Relaxed crystal structures

BaAg2 (P6/mmm), relaxed in r2SCAN+rVV10:
{"group": "P6/mmm", "cell": {"a": 4.836, "c": 4.29}, "sites": [["Ba", "1a", 0, 0, 0], ["Ag", "2d", "1/3", "2/3", 0.5]]}

BaAg (Cmcm), relaxed in r2SCAN+rVV10:
{"group": "Cmcm", "cell": {"a": 4.648, "b": 12.392, "c": 4.92}, "sites": [["Ba", "4c", 0, 0.1383, 0.25], ["Ag", "4c", 0, 0.434, 0.25]]}

Ba2Ag7 (Cmcm), relaxed in r2SCAN+rVV10:
{"group": "Cmcm", "cell": {"a": 10.101, "b": 5.749, "c": 14.251}, "sites": [["Ba", "8f", 0, 0.1719, 0.1091], ["Ag", "16h", 0.321, 0.1556, 0.0803], ["Ag", "4c", 0, 0.6605, 0.25], ["Ag", "8g", 0.2515, 0.4074, 0.25]]}

BaAg9 (Cmmm), relaxed in r2SCAN+rVV10:
{"group": "Cmmm", "cell": {"a": 5.67, "b": 15.855, "c": 4.506}, "sites": [["Ba", "2a", 0, 0, 0], ["Ag", "2c", 0.5, 0, 0.5], ["Ag", "4i", 0, 0.2235, 0], ["Ag", "4i", 0, 0.3969, 0], ["Ag", "8q", 0.2498, 0.1611, 0.5]]}

Ba2Ag (R-3m), relaxed in r2SCAN+rVV10:
{"group": "R-3m", "cell": {"a": 4.82, "c": 22.165}, "sites": [["Ag", "3a", 0, 0, 0], ["Ba", "6c", 0, 0, 0.2506]]}

BaAg3 (Pmma), relaxed in r2SCAN+rVV10:
{"group": "Pmma", "cell": {"a": 5.725, "b": 4.498, "c": 7.893}, "sites": [["Ba", "2e", 0.25, 0, 0.6721], ["Ag", "2b", 0, 0.5, 0], ["Ag", "2e", 0.25, 0, 0.1069], ["Ag", "2f", 0.25, 0.5, 0.3243]]}

Ba3Ag8 (P-6m2), relaxed in r2SCAN+rVV10:
{"group": "P-6m2", "cell": {"a": 4.758, "c": 15.296}, "sites": [["Ba", "2g", 0, 0, 0.1449], ["Ba", "1d", "1/3", "2/3", 0.5], ["Ag", "1c", "1/3", "2/3", 0], ["Ag", "1e", "2/3", "1/3", 0], ["Ag", "2h", "1/3", "2/3", 0.2849], ["Ag", "2i", "2/3", "1/3", 0.3217], ["Ag", "2g", 0, 0, 0.3591]]}

Ba3Ag8 (P-6m2), relaxed in r2SCAN:
{"group": "P-6m2", "cell": {"a": 4.787, "c": 15.503}, "sites": [["Ba", "2g", 0, 0, 0.1453], ["Ba", "1d", "1/3", "2/3", 0.5], ["Ag", "1c", "1/3", "2/3", 0], ["Ag", "1e", "2/3", "1/3", 0], ["Ag", "2h", "1/3", "2/3", 0.2862], ["Ag", "2i", "2/3", "1/3", 0.3219], ["Ag", "2g", 0, 0, 0.3582]]}
